Relaxed structures: Fm-3m Li2O(111) on Pnma LaGaO3(110)

6 cells of Li2O(111) on 1 of LaGaO3(110), with [1-21] along [001]; the film is strained by −1.4% and −1.7% in the plane and +0.9% along its normal. The learned potential PET-MAD placed the film on the substrate, for up to three pairs of terminations. DFT then relaxed up to 6 Å on each side of the interface, with the rest of the substrate held and the rest of the film rigid, and the same atoms of each slab alone.

The interface (18 Ga, 18 La, 84 Li and 96 O atoms), relaxed in r2SCAN+rVV10:
216
Lattice="5.5103 0 0 0 9.5152 0 0 0 53.76" pbc="T T F"
O 5.102 1.419 7.307
La 2.829 1.563 7.407
O 1.742 3.719 7.434
O 1.872 9.005 7.521
Ga 0.242 0.059 8.371
Ga 2.757 4.683 8.554
O 4.142 5.788 8.982
La 0.157 3.271 9.439
La 2.728 7.884 9.419
O 3.957 0.415 9.517
O 1.26 1.199 9.54
O 3.316 3.125 9.5
O 0.288 8.027 9.536
O 1.483 5.425 9.735
Ga 5.452 6.349 10.488
Ga 2.823 1.587 10.636
O 4.006 7.24 11.452
O 5.127 4.717 11.587
La 5.478 9.436 11.609
O 1.574 2.729 11.691
O 2.393 0.014 11.753
O 4.303 2.026 11.808
La 2.724 4.856 11.856
O 1.244 6.99 11.95
Ga 0 3.183 12.82
Ga 2.755 7.941 12.82
O 4.277 8.883 13.656
La 2.784 1.526 13.842
O 1.233 4.294 13.895
O 3.137 6.325 13.901
O 0.382 1.625 13.982
O 3.988 3.656 13.987
La 0.028 6.424 14.041
O 1.522 8.583 14.227
Ga 0 0.01 15.062
Ga 2.755 4.767 15.062
O 3.988 0.952 15.898
La 5.482 3.11 16.084
O 1.522 5.878 16.138
O 5.129 7.91 16.143
O 2.374 3.209 16.224
O 4.277 5.24 16.229
La 2.727 8.009 16.283
O 1.233 0.652 16.469
Ga 2.755 1.594 17.305
Ga 0 6.352 17.305
O 4.277 2.536 18.14
La 2.784 4.695 18.326
O 1.233 7.463 18.38
O 3.137 9.494 18.385
La 0.028 0.078 18.525
O 0.382 4.794 18.466
O 3.988 6.825 18.472
O 1.522 2.236 18.711
Ga 0 3.178 19.547
Ga 2.755 7.936 19.547
O 3.988 4.12 20.383
O 5.129 1.563 20.627
La 5.482 6.279 20.568
O 1.522 9.047 20.622
O 2.374 6.378 20.709
O 4.277 8.409 20.714
La 2.727 1.662 20.767
O 1.233 3.821 20.953
Ga 5.494 0.01 21.819
Ga 2.753 4.773 21.783
O 4.267 5.71 22.653
O 1.188 1.161 22.839
La 2.774 7.857 22.759
O 3.92 0.459 22.911
O 3.091 3.18 22.859
La 0.01 3.272 22.978
O 0.381 7.985 23.037
O 1.513 5.474 23.17
Ga 2.677 1.602 23.988
Ga 0.05 6.346 24.119
O 4.026 7.269 24.876
O 4.251 2.015 25.006
O 2.219 0.016 25.091
O 1.526 2.788 25.121
O 5.205 4.672 25.052
La 2.783 4.809 25.185
La 5.364 9.456 25.17
O 1.362 6.878 25.666
Ga 2.749 7.986 26.054
Ga 5.291 3.09 26.194
O 3.74 3.712 27.132
O 0.308 1.605 27.201
O 3.778 8.886 27.212
La 2.687 1.583 27.286
Li 0.394 1.596 29.125
Li 3.713 3.659 29.059
Li 3.713 9.088 29.11
Li 0.685 7.909 29.35
Li 0.703 4.837 29.374
Li 3.48 6.375 29.357
O 2.546 1.596 29.552
O 5.312 3.232 29.996
O 2.551 4.816 30.002
O 5.294 6.368 30.044
O 2.546 7.918 30.014
O 5.309 9.507 30.023
Li 1.675 0.055 30.491
Li 4.286 1.614 30.541
Li 1.686 3.152 30.471
Li 4.391 4.806 30.745
Li 1.635 6.374 30.685
Li 4.398 7.924 30.759
Li 5.331 0.056 31.936
Li 5.336 3.167 31.925
Li 2.52 4.758 31.968
Li 5.318 6.364 32.028
Li 2.521 7.975 31.976
Li 2.534 1.608 32.093
O 1.64 0.047 32.634
O 4.362 1.612 32.616
O 1.64 3.171 32.627
O 4.387 4.777 32.666
O 1.626 6.366 32.665
O 4.387 7.954 32.672
Li 3.487 0.008 33.309
Li 0.684 1.611 33.312
Li 3.488 3.211 33.305
Li 0.709 4.763 33.313
Li 3.454 6.365 33.311
Li 0.707 7.97 33.314
Li 1.63 0.023 34.639
Li 4.385 1.609 34.639
Li 1.63 3.195 34.639
Li 4.385 4.781 34.639
Li 1.63 6.367 34.639
Li 4.385 7.952 34.639
O 3.467 0.023 35.304
O 0.711 1.609 35.304
O 3.467 3.195 35.304
O 0.711 4.781 35.304
O 3.467 6.367 35.304
O 0.711 7.952 35.304
Li 5.303 0.023 35.968
Li 2.548 1.609 35.968
Li 5.303 3.195 35.968
Li 2.548 4.781 35.968
Li 5.303 6.367 35.968
Li 2.548 7.952 35.968
Li 3.467 0.023 37.298
Li 0.711 1.609 37.298
Li 3.467 3.195 37.298
Li 0.711 4.781 37.298
Li 3.467 6.367 37.298
Li 0.711 7.952 37.298
O 5.303 0.023 37.962
O 2.548 1.609 37.962
O 5.303 3.195 37.962
O 2.548 4.781 37.962
O 5.303 6.367 37.962
O 2.548 7.952 37.962
Li 1.63 0.023 38.627
Li 4.385 1.609 38.627
Li 1.63 3.195 38.627
Li 4.385 4.781 38.627
Li 1.63 6.367 38.627
Li 4.385 7.952 38.627
Li 5.303 0.023 39.956
Li 2.548 1.609 39.956
Li 5.303 3.195 39.956
Li 2.548 4.781 39.956
Li 5.303 6.367 39.956
Li 2.548 7.952 39.956
O 1.63 0.023 40.621
O 4.385 1.609 40.621
O 1.63 3.195 40.621
O 4.385 4.781 40.621
O 1.63 6.367 40.621
O 4.385 7.952 40.621
Li 3.467 0.023 41.286
Li 0.711 1.609 41.286
Li 3.467 3.195 41.286
Li 0.711 4.781 41.286
Li 3.467 6.367 41.286
Li 0.711 7.952 41.286
Li 1.632 0.022 42.597
Li 4.387 1.608 42.597
Li 1.632 3.194 42.597
Li 4.387 4.78 42.597
Li 1.632 6.366 42.597
Li 4.387 7.952 42.597
O 3.473 0.022 43.248
O 0.717 1.608 43.248
O 3.473 3.194 43.248
O 0.717 4.78 43.248
O 3.473 6.366 43.248
O 0.717 7.952 43.248
Li 5.304 0.021 43.913
Li 2.549 1.607 43.913
Li 5.304 3.193 43.913
Li 2.549 4.779 43.913
Li 5.304 6.365 43.913
Li 2.549 7.951 43.913
Li 3.472 0.025 45.234
Li 0.717 1.611 45.234
Li 3.472 3.197 45.234
Li 0.717 4.782 45.234
Li 3.472 6.368 45.234
Li 0.717 7.954 45.234
O 5.308 0.024 45.899
O 2.553 1.61 45.899
O 5.308 3.196 45.899
O 2.553 4.781 45.899
O 5.308 6.367 45.899
O 2.553 7.953 45.899
Li 1.632 0.023 46.538
Li 4.387 1.609 46.538
Li 1.632 3.194 46.538
Li 4.387 4.78 46.538
Li 1.632 6.366 46.538
Li 4.387 7.952 46.538

The strained slab of Fm-3m Li2O(111) alone (84 Li and 42 O atoms), relaxed in r2SCAN+rVV10:
126
Lattice="5.5103 0 0 0 9.5152 0 0 0 30.24" pbc="T T F"
Li 3.447 0.026 6.519
Li 0.692 1.612 6.519
Li 3.447 3.198 6.519
Li 0.692 4.784 6.519
Li 3.447 6.369 6.519
Li 0.692 7.955 6.519
O 5.284 0.026 7.157
O 2.529 1.612 7.157
O 5.284 3.198 7.157
O 2.529 4.784 7.157
O 5.284 6.37 7.157
O 2.529 7.955 7.157
Li 1.611 0.026 7.827
Li 4.366 1.612 7.827
Li 1.611 3.198 7.827
Li 4.366 4.784 7.827
Li 1.611 6.37 7.827
Li 4.366 7.955 7.827
Li 5.285 0.027 9.151
Li 2.53 1.613 9.151
Li 5.285 3.198 9.151
Li 2.53 4.784 9.151
Li 5.285 6.37 9.151
Li 2.53 7.956 9.151
O 1.612 0.027 9.814
O 4.367 1.613 9.814
O 1.612 3.199 9.814
O 4.367 4.784 9.814
O 1.612 6.37 9.814
O 4.367 7.956 9.814
Li 3.448 0.027 10.478
Li 0.693 1.613 10.478
Li 3.448 3.199 10.478
Li 0.693 4.784 10.478
Li 3.448 6.37 10.478
Li 0.693 7.956 10.478
Li 1.613 0.028 11.795
Li 4.368 1.614 11.795
Li 1.613 3.2 11.795
Li 4.368 4.785 11.795
Li 1.613 6.371 11.795
Li 4.368 7.957 11.795
O 3.449 0.028 12.46
O 0.694 1.614 12.46
O 3.449 3.2 12.46
O 0.694 4.785 12.46
O 3.449 6.371 12.46
O 0.694 7.957 12.46
Li 5.286 0.028 13.124
Li 2.531 1.614 13.124
Li 5.286 3.2 13.124
Li 2.531 4.785 13.124
Li 5.286 6.371 13.124
Li 2.531 7.957 13.124
Li 3.449 0.028 14.454
Li 0.694 1.614 14.454
Li 3.449 3.2 14.454
Li 0.694 4.785 14.454
Li 3.449 6.371 14.454
Li 0.694 7.957 14.454
O 5.286 0.028 15.118
O 2.531 1.614 15.118
O 5.286 3.2 15.118
O 2.531 4.785 15.118
O 5.286 6.371 15.118
O 2.531 7.957 15.118
Li 1.613 0.028 15.783
Li 4.368 1.614 15.783
Li 1.613 3.2 15.783
Li 4.368 4.785 15.783
Li 1.613 6.371 15.783
Li 4.368 7.957 15.783
Li 5.286 0.028 17.112
Li 2.531 1.614 17.112
Li 5.286 3.2 17.112
Li 2.531 4.785 17.112
Li 5.286 6.371 17.112
Li 2.531 7.957 17.112
O 1.613 0.028 17.777
O 4.368 1.614 17.777
O 1.613 3.2 17.777
O 4.368 4.785 17.777
O 1.613 6.371 17.777
O 4.368 7.957 17.777
Li 3.449 0.028 18.442
Li 0.694 1.614 18.442
Li 3.449 3.2 18.442
Li 0.694 4.785 18.442
Li 3.449 6.371 18.442
Li 0.694 7.957 18.442
Li 1.614 0.027 19.753
Li 4.37 1.613 19.753
Li 1.614 3.199 19.753
Li 4.37 4.784 19.753
Li 1.614 6.37 19.753
Li 4.37 7.956 19.753
O 3.455 0.027 20.404
O 0.7 1.613 20.404
O 3.455 3.199 20.404
O 0.7 4.785 20.404
O 3.455 6.37 20.404
O 0.7 7.956 20.404
Li 5.287 0.026 21.069
Li 2.531 1.612 21.069
Li 5.287 3.198 21.069
Li 2.531 4.784 21.069
Li 5.287 6.37 21.069
Li 2.531 7.955 21.069
Li 3.455 0.029 22.39
Li 0.7 1.615 22.39
Li 3.455 3.201 22.39
Li 0.7 4.787 22.39
Li 3.455 6.373 22.39
Li 0.7 7.959 22.39
O 5.291 0.028 23.055
O 2.536 1.614 23.055
O 5.291 3.2 23.055
O 2.536 4.786 23.055
O 5.291 6.372 23.055
O 2.536 7.958 23.055
Li 1.615 0.027 23.694
Li 4.37 1.613 23.694
Li 1.615 3.199 23.694
Li 4.37 4.785 23.694
Li 1.615 6.371 23.694
Li 4.37 7.957 23.694

The interface (18 Ga, 18 La, 84 Li and 96 O atoms), relaxed in r2SCAN+rVV10:
216
Lattice="5.5103 0 0 0 9.5152 0 0 0 53.76" pbc="T T F"
O 5.397 8.693 7.245
La 0.134 6.468 7.612
O 2.514 6.509 7.819
O 0.97 4.206 7.95
Ga 0.012 0.022 8.786
Ga 2.568 4.84 8.776
O 4.361 5.676 9.488
O 1.175 1.106 9.706
O 4.014 0.464 9.803
O 3.152 3.285 9.761
La 2.814 7.848 9.783
O 0.387 7.913 9.812
La 0.051 3.336 9.866
O 1.58 5.501 10.268
Ga 2.762 1.634 10.748
Ga 0.005 6.353 10.983
O 3.995 7.277 11.769
O 2.408 0.038 12.017
La 5.508 0.012 11.976
O 1.499 2.657 11.962
O 5.149 4.754 12.044
O 4.237 2.099 12.07
La 2.75 4.775 12.181
O 1.208 7.063 12.357
Ga 0 3.183 13.151
Ga 2.755 7.941 13.151
O 4.277 8.883 13.986
La 2.784 1.526 14.172
O 1.233 4.294 14.226
O 3.137 6.325 14.231
O 0.382 1.625 14.312
O 3.988 3.656 14.318
La 0.028 6.424 14.371
O 1.522 8.583 14.557
Ga 0 0.01 15.393
Ga 2.755 4.767 15.393
O 3.988 0.952 16.229
La 5.482 3.11 16.415
O 1.522 5.878 16.468
O 5.129 7.91 16.473
O 2.374 3.209 16.555
O 4.277 5.24 16.56
La 2.727 8.009 16.613
O 1.233 0.652 16.799
Ga 2.755 1.594 17.635
Ga 0 6.352 17.635
O 4.277 2.536 18.471
La 2.784 4.695 18.657
O 1.233 7.463 18.71
O 3.137 9.494 18.716
O 0.382 4.794 18.797
O 3.988 6.825 18.802
La 0.028 0.078 18.856
O 1.522 2.236 19.041
Ga 0 3.178 19.877
Ga 2.755 7.936 19.877
O 3.988 4.12 20.713
La 5.482 6.279 20.899
O 5.129 1.563 20.958
O 2.374 6.378 21.039
O 4.277 8.409 21.044
O 1.522 9.047 20.953
La 2.727 1.662 21.098
O 1.233 3.821 21.284
Ga 0.006 0.001 22.137
Ga 2.766 4.757 22.141
O 4.295 5.686 22.896
La 2.753 7.906 23.084
O 1.288 1.065 23.182
O 3.137 3.116 23.203
La 0 3.191 23.241
O 0.358 7.936 23.26
O 4.031 0.52 23.352
O 1.513 5.417 23.551
Ga 5.47 6.335 24.355
Ga 2.763 1.563 24.491
O 3.893 7.21 25.046
O 1.488 2.74 25.314
O 4.966 4.716 25.358
La 5.471 9.35 25.393
O 2.335 9.445 25.53
La 2.59 4.924 25.609
O 4.298 2.027 25.709
O 1.117 7.002 25.86
Ga 0.016 3.214 26.335
Ga 2.919 7.9 26.504
O 4.476 8.624 27.382
O 2.95 6.338 27.644
O 0.755 4.064 27.727
La 5.382 6.325 28.173
Li 2.247 4.421 28.991
Li 5.15 9.406 29.008
Li 2.618 1.351 29.245
Li 5.464 3.037 29.232
Li 2.688 7.668 29.222
O 1.7 9.27 29.906
O 4.43 1.382 29.987
O 1.712 2.885 30.107
O 4.445 4.606 30.086
O 1.437 6.128 30.121
O 4.417 7.592 30.139
Li 3.244 5.987 30.539
Li 0.735 1.319 30.57
Li 3.52 2.981 30.562
Li 0.761 7.894 30.637
Li 3.515 9.291 30.621
Li 0.812 4.374 30.725
Li 5.246 6.102 30.958
Li 4.409 1.381 31.969
Li 1.704 2.846 32.008
Li 1.676 9.33 32.005
Li 4.348 4.435 32.068
Li 1.686 6.139 32.084
Li 4.33 7.754 32.06
O 0.736 1.336 32.705
O 3.49 2.924 32.736
O 0.71 4.554 32.684
O 3.506 6.1 32.675
O 0.707 7.686 32.675
O 3.472 9.292 32.698
Li 5.321 9.302 33.346
Li 2.584 1.347 33.379
Li 5.337 2.915 33.358
Li 2.547 4.498 33.361
Li 5.306 6.109 33.405
Li 2.547 7.721 33.369
Li 0.727 1.351 34.693
Li 3.482 2.937 34.693
Li 0.727 4.523 34.693
Li 3.482 6.109 34.693
Li 0.727 7.694 34.693
Li 3.482 9.28 34.693
O 2.564 1.351 35.358
O 5.319 2.937 35.358
O 2.564 4.523 35.358
O 5.319 6.109 35.358
O 2.564 7.694 35.358
O 5.319 9.28 35.358
Li 4.401 1.351 36.022
Li 1.645 2.937 36.022
Li 4.401 4.523 36.022
Li 1.645 6.109 36.022
Li 4.401 7.694 36.022
Li 1.645 9.28 36.022
Li 2.564 1.351 37.352
Li 5.319 2.937 37.352
Li 2.564 4.523 37.352
Li 5.319 6.109 37.352
Li 2.564 7.694 37.352
Li 5.319 9.28 37.352
O 4.401 1.351 38.016
O 1.645 2.937 38.016
O 4.401 4.523 38.016
O 1.645 6.109 38.016
O 4.401 7.694 38.016
O 1.645 9.28 38.016
Li 0.727 1.351 38.681
Li 3.482 2.937 38.681
Li 0.727 4.523 38.681
Li 3.482 6.109 38.681
Li 0.727 7.694 38.681
Li 3.482 9.28 38.681
Li 4.401 1.351 40.01
Li 1.645 2.937 40.01
Li 4.401 4.523 40.01
Li 1.645 6.109 40.01
Li 4.401 7.694 40.01
Li 1.645 9.28 40.01
O 0.727 1.351 40.675
O 3.482 2.937 40.675
O 0.727 4.523 40.675
O 3.482 6.109 40.675
O 0.727 7.694 40.675
O 3.482 9.28 40.675
Li 2.564 1.351 41.34
Li 5.319 2.937 41.34
Li 2.564 4.523 41.34
Li 5.319 6.109 41.34
Li 2.564 7.694 41.34
Li 5.319 9.28 41.34
Li 0.729 1.35 42.651
Li 3.484 2.936 42.651
Li 0.729 4.522 42.651
Li 3.484 6.107 42.651
Li 0.729 7.693 42.651
Li 3.484 9.279 42.651
O 2.57 1.35 43.302
O 5.325 2.936 43.302
O 2.57 4.522 43.302
O 5.325 6.108 43.302
O 2.57 7.694 43.302
O 5.325 9.279 43.302
Li 4.401 1.349 43.967
Li 1.646 2.935 43.967
Li 4.401 4.521 43.967
Li 1.646 6.107 43.967
Li 4.401 7.693 43.967
Li 1.646 9.278 43.967
Li 2.569 1.353 45.287
Li 5.324 2.938 45.287
Li 2.569 4.524 45.287
Li 5.324 6.11 45.287
Li 2.569 7.696 45.287
Li 5.324 9.282 45.287
O 4.405 1.351 45.953
O 1.65 2.937 45.953
O 4.405 4.523 45.953
O 1.65 6.109 45.953
O 4.405 7.695 45.953
O 1.65 9.281 45.953
Li 0.73 1.35 46.592
Li 3.485 2.936 46.592
Li 0.73 4.522 46.592
Li 3.485 6.108 46.592
Li 0.73 7.694 46.592
Li 3.485 9.28 46.592

The interface (18 Ga, 18 La, 84 Li and 96 O atoms), relaxed in r2SCAN+rVV10:
216
Lattice="5.5103 0 0 0 9.5152 0 0 0 53.76" pbc="T T F"
O 2.406 6.041 7.273
O 4.608 8.413 7.348
La 0.14 6.249 7.405
O 4.757 4.139 7.536
Ga 3.097 4.709 8.328
Ga 5.481 9.45 8.525
O 1.237 1.104 9.168
O 4.123 5.893 9.425
La 2.917 7.907 9.354
O 3.028 3.272 9.543
O 0.554 7.936 9.543
O 4.084 0.525 9.626
La 0.02 3.222 9.575
O 1.294 5.295 9.633
Ga 2.732 1.595 10.477
Ga 0.038 6.351 10.671
O 4.102 7.419 11.484
O 1.475 2.617 11.645
O 2.372 0.034 11.694
La 5.49 0.003 11.701
O 5.122 4.748 11.726
La 2.717 4.785 11.735
O 4.228 2.115 11.761
O 1.328 6.92 11.992
Ga 0 3.183 12.826
Ga 2.755 7.941 12.826
O 4.277 8.883 13.662
La 2.784 1.526 13.848
O 1.233 4.294 13.901
O 3.137 6.325 13.907
O 0.382 1.625 13.988
O 3.988 3.656 13.993
La 0.028 6.424 14.047
O 1.522 8.583 14.233
Ga 0 0.01 15.069
Ga 2.755 4.767 15.069
O 3.988 0.952 15.904
La 5.482 3.11 16.09
O 1.522 5.878 16.144
O 5.129 7.91 16.149
O 2.374 3.209 16.23
O 4.277 5.24 16.235
La 2.727 8.009 16.289
O 1.233 0.652 16.475
Ga 2.755 1.594 17.311
Ga 0 6.352 17.311
O 4.277 2.536 18.146
La 2.784 4.695 18.332
O 1.233 7.463 18.386
O 3.137 9.494 18.391
La 0.028 0.078 18.531
O 0.382 4.794 18.472
O 3.988 6.825 18.478
O 1.522 2.236 18.717
Ga 0 3.178 19.553
Ga 2.755 7.936 19.553
O 3.988 4.12 20.389
O 5.129 1.563 20.633
La 5.482 6.279 20.575
O 1.522 9.047 20.628
O 2.374 6.378 20.715
O 4.277 8.409 20.72
La 2.727 1.662 20.773
O 1.233 3.821 20.959
Ga 2.723 4.781 21.805
Ga 0.014 9.512 21.786
O 4.136 5.801 22.674
O 1.299 1.063 22.849
La 0.007 3.177 22.913
O 3.135 3.165 22.938
La 2.785 7.943 22.875
O 0.372 7.954 22.884
O 4.064 0.591 22.985
O 1.36 5.269 23.116
Ga 5.463 6.364 23.962
Ga 2.786 1.593 24.137
O 1.421 2.656 24.983
O 4.205 7.465 25.01
O 4.974 4.758 25.081
O 1.415 6.848 25.108
O 2.476 9.443 25.06
La 0.016 9.492 25.055
La 2.611 4.809 25.222
O 4.27 2.075 25.478
Ga 0.035 3.242 26.085
Ga 2.482 7.942 26.221
O 0.896 8.576 27.126
O 3.04 6.5 27.249
O 0.956 4.202 27.285
La 5.408 6.422 27.307
Li 0.91 8.552 29.065
Li 0.909 4.464 29.17
Li 3.127 6.49 29.169
Li 3.428 0.208 29.409
Li 0.687 1.753 29.39
Li 3.405 3.287 29.407
O 5.268 6.475 29.578
O 5.273 0.19 30.039
O 2.518 8.122 30.021
O 2.504 1.741 30.077
O 5.261 3.291 30.067
O 2.518 4.883 30.062
Li 4.394 4.946 30.539
Li 4.412 8.041 30.501
Li 1.493 6.51 30.568
Li 4.357 1.744 30.725
Li 1.597 0.176 30.771
Li 1.605 3.294 30.801
Li 5.243 0.131 32.004
Li 5.24 3.348 32.019
Li 2.539 4.948 31.974
Li 2.547 8.058 31.956
Li 2.528 1.734 32.064
Li 5.258 6.499 32.135
O 1.599 0.151 32.7
O 4.346 1.738 32.704
O 1.597 3.328 32.711
O 4.36 4.939 32.672
O 1.572 6.503 32.652
O 4.361 8.06 32.662
Li 3.43 0.136 33.349
Li 0.665 1.738 33.348
Li 0.697 4.898 33.346
Li 3.404 6.503 33.348
Li 0.701 8.103 33.341
Li 3.427 3.344 33.351
Li 1.596 0.156 34.676
Li 4.351 1.742 34.676
Li 1.596 3.327 34.676
Li 4.351 4.913 34.676
Li 1.596 6.499 34.676
Li 4.351 8.085 34.676
O 3.433 0.156 35.34
O 0.677 1.742 35.34
O 3.433 3.327 35.34
O 0.677 4.913 35.34
O 3.433 6.499 35.34
O 0.677 8.085 35.34
Li 5.269 0.156 36.005
Li 2.514 1.742 36.005
Li 5.269 3.327 36.005
Li 2.514 4.913 36.005
Li 5.269 6.499 36.005
Li 2.514 8.085 36.005
Li 3.433 0.156 37.334
Li 0.677 1.742 37.334
Li 3.433 3.327 37.334
Li 0.677 4.913 37.334
Li 3.433 6.499 37.334
Li 0.677 8.085 37.334
O 5.269 0.156 37.999
O 2.514 1.742 37.999
O 5.269 3.327 37.999
O 2.514 4.913 37.999
O 5.269 6.499 37.999
O 2.514 8.085 37.999
Li 1.596 0.156 38.664
Li 4.351 1.742 38.664
Li 1.596 3.327 38.664
Li 4.351 4.913 38.664
Li 1.596 6.499 38.664
Li 4.351 8.085 38.664
Li 5.269 0.156 39.993
Li 2.514 1.742 39.993
Li 5.269 3.327 39.993
Li 2.514 4.913 39.993
Li 5.269 6.499 39.993
Li 2.514 8.085 39.993
O 1.596 0.156 40.658
O 4.351 1.742 40.658
O 1.596 3.327 40.658
O 4.351 4.913 40.658
O 1.596 6.499 40.658
O 4.351 8.085 40.658
Li 3.433 0.156 41.322
Li 0.677 1.742 41.322
Li 3.433 3.327 41.322
Li 0.677 4.913 41.322
Li 3.433 6.499 41.322
Li 0.677 8.085 41.322
Li 1.598 0.155 42.634
Li 4.353 1.741 42.634
Li 1.598 3.326 42.634
Li 4.353 4.912 42.634
Li 1.598 6.498 42.634
Li 4.353 8.084 42.634
O 3.438 0.155 43.285
O 0.683 1.741 43.285
O 3.438 3.326 43.285
O 0.683 4.912 43.285
O 3.438 6.498 43.285
O 0.683 8.084 43.285
Li 5.27 0.154 43.95
Li 2.514 1.74 43.95
Li 5.27 3.326 43.95
Li 2.514 4.912 43.95
Li 5.27 6.497 43.95
Li 2.514 8.083 43.95
Li 3.438 0.157 45.27
Li 0.683 1.743 45.27
Li 3.438 3.329 45.27
Li 0.683 4.915 45.27
Li 3.438 6.501 45.27
Li 0.683 8.087 45.27
O 5.274 0.156 45.936
O 2.519 1.742 45.936
O 5.274 3.328 45.936
O 2.519 4.914 45.936
O 5.274 6.5 45.936
O 2.519 8.086 45.936
Li 1.598 0.155 46.575
Li 4.353 1.741 46.575
Li 1.598 3.327 46.575
Li 4.353 4.913 46.575
Li 1.598 6.499 46.575
Li 4.353 8.085 46.575
